Relaxed structures from a DFT study of these cases:
- solid Ti(C8H13O3)2(OiPr)2 (C8H13O3 has SMILES CC([O-])=CC(=O)OC(C)(C)C); molecular crystal, 2 formula units per primitive cell, hypothetical packing copied from the Zr analogue, an ordered model of a disordered crystal
- gaseous Ti(C8H13O3)2(OiPr)2 (C8H13O3 has SMILES CC([O-])=CC(=O)OC(C)(C)C); 2 formula units per primitive cell, hypothetical packing copied from the Zr analogue, an ordered model of a disordered crystal

They can include metastable forms, forms that only their symmetry keeps from distorting, and reference structures, such as a clean host or a free molecule. Many lattices were held, and may come from another functional.

The crystal (TiC22H40O8), relaxed in rev-vdW-DF2 with the lattice free:
{"group": "C2/c", "cell": {"a": 9.757, "b": 14.822, "c": 18.249, "beta": 99.01}, "sites": [["C", "8f", 0.0499, 0.1577, 0.5591], ["C", "8f", 0.0543, 0.4574, 0.8609], ["C", "8f", 0.0798, 0.1269, 0.1525], ["C", "8f", 0.1263, 0.1711, 0.638], ["C", "8f", 0.1273, 0.3615, 0.0583], ["C", "8f", 0.1354, 0.4431, 0.1098], ["C", "8f", 0.1863, 0.4152, 0.1898], ["C", "8f", 0.2005, 0.4445, 0.8732], ["C", "8f", 0.2228, 0.4817, 0.5834], ["C", "8f", 0.2342, 0.2823, 0.3625], ["C", "8f", 0.2358, 0.122, 0.1628], ["H", "8f", 0.0277, 0.2238, 0.5322], ["H", "8f", 0.032, 0.0979, 0.0992], ["H", "8f", 0.0425, 0.0883, 0.1972], ["H", "8f", 0.0454, 0.1971, 0.1567], ["H", "8f", 0.0489, 0.1219, 0.9411], ["H", "8f", 0.0549, 0.3112, 0.0747], ["H", "8f", 0.0919, 0.3812, 0.0003], ["H", "8f", 0.1142, 0.3659, 0.2083], ["H", "8f", 0.1146, 0.1186, 0.5261], ["H", "8f", 0.1449, 0.1043, 0.6652], ["H", "8f", 0.1638, 0.328, 0.3864], ["H", "8f", 0.1739, 0.0087, 0.9215], ["H", "8f", 0.1741, 0.4571, 0.5285], ["H", "8f", 0.1868, 0.2638, 0.3058], ["H", "8f", 0.1958, 0.4733, 0.2275], ["H", "8f", 0.2119, 0.1181, 0.807], ["H", "8f", 0.2302, 0.3296, 0.0621], ["H", "8f", 0.2357, 0.4253, 0.6229], ["H", "8f", 0.2362, 0.0097, 0.089], ["H", "8f", 0.2487, 0.2204, 0.3963], ["O", "8f", 0.0128, 0.4721, 0.3986], ["O", "8f", 0.0321, 0.4093, 0.6806], ["O", "8f", 0.0422, 0.2213, 0.6797], ["O", "8f", 0.1991, 0.3194, 0.7914], ["Ti", "4e", 0, 0.2981, 0.75]]}

A free molecule (22 C, 40 H, 8 O and 1 Ti atoms), relaxed in rev-vdW-DF2:
71
pbc="F F F"
H 1.783 -2.729 -1.919
H 0.662 3.04 2.151
H -0.964 -2.456 -4.07
H 0.826 -2.578 -4.089
H 0.006 -1.004 -4.356
H -2.282 2.043 3.761
H -0.613 2.605 4.109
H -1.051 0.871 4.256
H -2.029 -4.019 -0.546
H -2.344 -4.893 0.982
H -0.998 -3.72 0.881
H -3.264 -3.508 3.033
H -3.619 -1.77 2.786
H -1.928 -2.331 2.838
H -3.029 3.375 0.065
H -3.261 4.179 -1.515
H -1.709 3.376 -1.138
H -3.412 2.658 -3.668
H -3.363 0.881 -3.45
H -1.886 1.846 -3.201
H 3.498 -3.981 1.986
H 4.023 -2.776 3.196
H 4.453 -2.562 1.475
H 0.357 -2.046 2.764
H 1.614 -2.614 3.902
H 1.037 -3.694 2.607
H 3.395 -0.27 1.439
H 2.988 -0.443 3.165
H 1.707 -0.039 1.991
H 2.705 4.771 -1.396
H 3.728 3.763 -2.459
H 3.871 3.622 -0.684
H 0.344 2.135 -2.697
H 1.609 3.024 -3.596
H 0.552 3.897 -2.456
H 3.427 1.138 -0.79
H 3.318 1.246 -2.566
H 1.983 0.509 -1.64
H -4 -3.072 0.689
H -4.438 1.998 -1.492
O 2.079 -2.396 0.524
O 1.479 2.849 -0.186
O 0.13 -1.222 0.542
O -0.079 1.229 -0.537
O -1.027 -0.923 -1.92
O -1.562 0.593 1.674
O -2.64 -1.606 0.338
O -2.846 0.908 -0.86
C 1 -1.872 -0.101
C 0.467 2.058 0.241
C 0.972 -2.138 -1.497
C 0.116 2.276 1.6
C -0.034 -1.654 -2.319
C -0.873 1.539 2.232
C -0.025 -1.951 -3.794
C -1.212 1.794 3.677
C -2.026 -3.93 0.551
C -2.945 -2.593 2.508
C -2.8 3.316 -1.01
C -2.979 1.839 -3.071
C 3.669 -2.909 2.163
C 1.27 -2.647 2.856
C 2.624 -0.623 2.141
C 3.167 3.78 -1.514
C 1.079 2.946 -2.633
C 2.737 1.306 -1.632
C -2.966 -2.811 0.997
C -3.333 2.009 -1.596
C 2.381 -2.118 1.951
C 2.099 2.689 -1.525
Ti -1.618 -0.206 -0.154

A free molecule (22 C, 40 H, 8 O and 1 Ti atoms), relaxed in rev-vdW-DF2:
71
pbc="F F F"
H 0.249 3.641 1.132
H -0.469 -3.521 1.567
H -1.574 4.162 -1.816
H -1.523 4.653 -0.091
H -2.712 3.439 -0.669
H 1.409 -4.438 -1.243
H 1.262 -4.767 0.515
H 2.563 -3.706 -0.118
H 2.726 -1.521 -4.101
H 4.256 -0.593 -4.124
H 2.792 0.067 -4.915
H 4.411 1.579 -2.654
H 2.978 2.059 -1.697
H 2.949 2.204 -3.477
H -2.72 0.731 -4.253
H -4.265 -0.15 -4.062
H -2.827 -0.989 -4.72
H -2.994 -2.274 -1.16
H -2.998 -2.78 -2.871
H -4.433 -1.968 -2.177
H 3.592 0.144 0.337
H 4.83 0.107 1.625
H 4.429 1.648 0.825
H 1.43 -0.077 3.409
H 2.951 -0.983 3.201
H 1.802 -0.855 1.841
H 4.05 2.606 3.154
H 4.333 1.02 3.926
H 2.802 1.894 4.214
H -3.354 0.334 0.479
H -4.63 0.541 1.714
H -4.378 -1.053 0.956
H -1.311 0.374 3.641
H -2.68 1.463 3.303
H -1.49 1.118 2.021
H -4.232 -1.965 3.335
H -4.331 -0.331 4.052
H -2.941 -1.389 4.426
H 3.12 -0.436 -1.898
H -3.093 0.132 -1.868
O 1.968 1.961 1.785
O -2.019 -1.636 2.049
O 1.261 0.662 0.059
O -1.149 -0.543 0.254
O -0.851 1.67 -1.333
O 0.879 -1.862 -1.002
O 1.338 0.215 -2.679
O -1.337 -0.704 -2.523
C 1.153 1.723 0.735
C -1.167 -1.559 1.003
C 0.216 2.763 0.49
C -0.339 -2.706 0.858
C -0.716 2.683 -0.532
C 0.632 -2.789 -0.126
C -1.681 3.812 -0.778
C 1.51 -4.006 -0.235
C 3.159 -0.512 -4.053
C 3.309 1.59 -2.636
C -3.169 -0.237 -3.991
C -3.332 -1.999 -2.17
C 4.01 0.697 1.187
C 2.234 -0.318 2.695
C 3.572 1.665 3.463
C -3.866 -0.148 1.32
C -2.034 0.684 2.869
C -3.645 -1.085 3.639
C 2.754 0.173 -2.751
C -2.753 -0.647 -2.582
C 2.955 0.957 2.26
C -2.894 -0.503 2.444
Ti 0.024 -0.122 -1.477
